Relaxed crystal structures

Cs2NaHoCl6 (Fm-3m), relaxed in r2SCAN+rVV10:
{"group": "Fm-3m", "cell": {"a": 10.607}, "sites": [["Cs", "8c", 0.25, 0.25, 0.25], ["Na", "4a", 0, 0, 0], ["Ho", "4b", 0.5, 0.5, 0.5], ["Cl", "24e", 0.2546, 0, 0]]}

Cs2NaLuCl6 (Fm-3m), relaxed in r2SCAN+rVV10:
{"group": "Fm-3m", "cell": {"a": 10.55}, "sites": [["Cs", "8c", 0.25, 0.25, 0.25], ["Na", "4a", 0, 0, 0], ["Lu", "4b", 0.5, 0.5, 0.5], ["Cl", "24e", 0.2562, 0, 0]]}

Cs2NaAlCl6 (Fm-3m), relaxed in r2SCAN+rVV10:
{"group": "Fm-3m", "cell": {"a": 10.173}, "sites": [["Cs", "8c", 0.25, 0.25, 0.25], ["Na", "4a", 0, 0, 0], ["Al", "4b", 0.5, 0.5, 0.5], ["Cl", "24e", 0.2702, 0, 0]]}

NaLiMg2Cl6 (C2/m), relaxed in r2SCAN+rVV10:
{"group": "C2/m", "cell": {"a": 6.283, "b": 10.872, "c": 6.752, "beta": 109.11}, "sites": [["Mg", "4g", 0, 0.1665, 0], ["Li", "2b", 0, 0.5, 0], ["Na", "2c", 0, 0, 0.5], ["Cl", "4i", 0.2346, 0, 0.2206], ["Cl", "8j", 0.2472, 0.3306, 0.2163]]}

NaTl2YCl6 (I4/m), relaxed in r2SCAN+rVV10:
{"group": "I4/m", "cell": {"a": 7.224, "c": 10.701}, "sites": [["Tl", "4d", 0, 0.5, 0.25], ["Y", "2a", 0, 0, 0], ["Na", "2b", 0, 0, 0.5], ["Cl", "4e", 0, 0, 0.2455], ["Cl", "8h", 0.315, 0.1784, 0]]}

NaTlMg2Cl6 (P-31m), relaxed in r2SCAN+rVV10:
{"group": "P-31m", "cell": {"a": 6.443, "c": 7.29}, "sites": [["Na", "1a", 0, 0, 0], ["Tl", "1b", 0, 0, 0.5], ["Mg", "2c", "1/3", "2/3", 0], ["Cl", "6k", 0.3606, 0, 0.1942]]}

KNaMg2Cl6 (R3), relaxed in r2SCAN+rVV10:
{"group": "R3", "cell": {"a": 6.842, "c": 16.957}, "sites": [["K", "3a", 0, 0, 0.26], ["Na", "3a", 0, 0, 0.7916], ["Mg", "3a", 0, 0, 0.0064], ["Mg", "3a", 0, 0, 0.5024], ["Cl", "9b", 0.5677, 0.0053, 0.2505], ["Cl", "9b", 0.404, 0.0008, 0.7524]]}
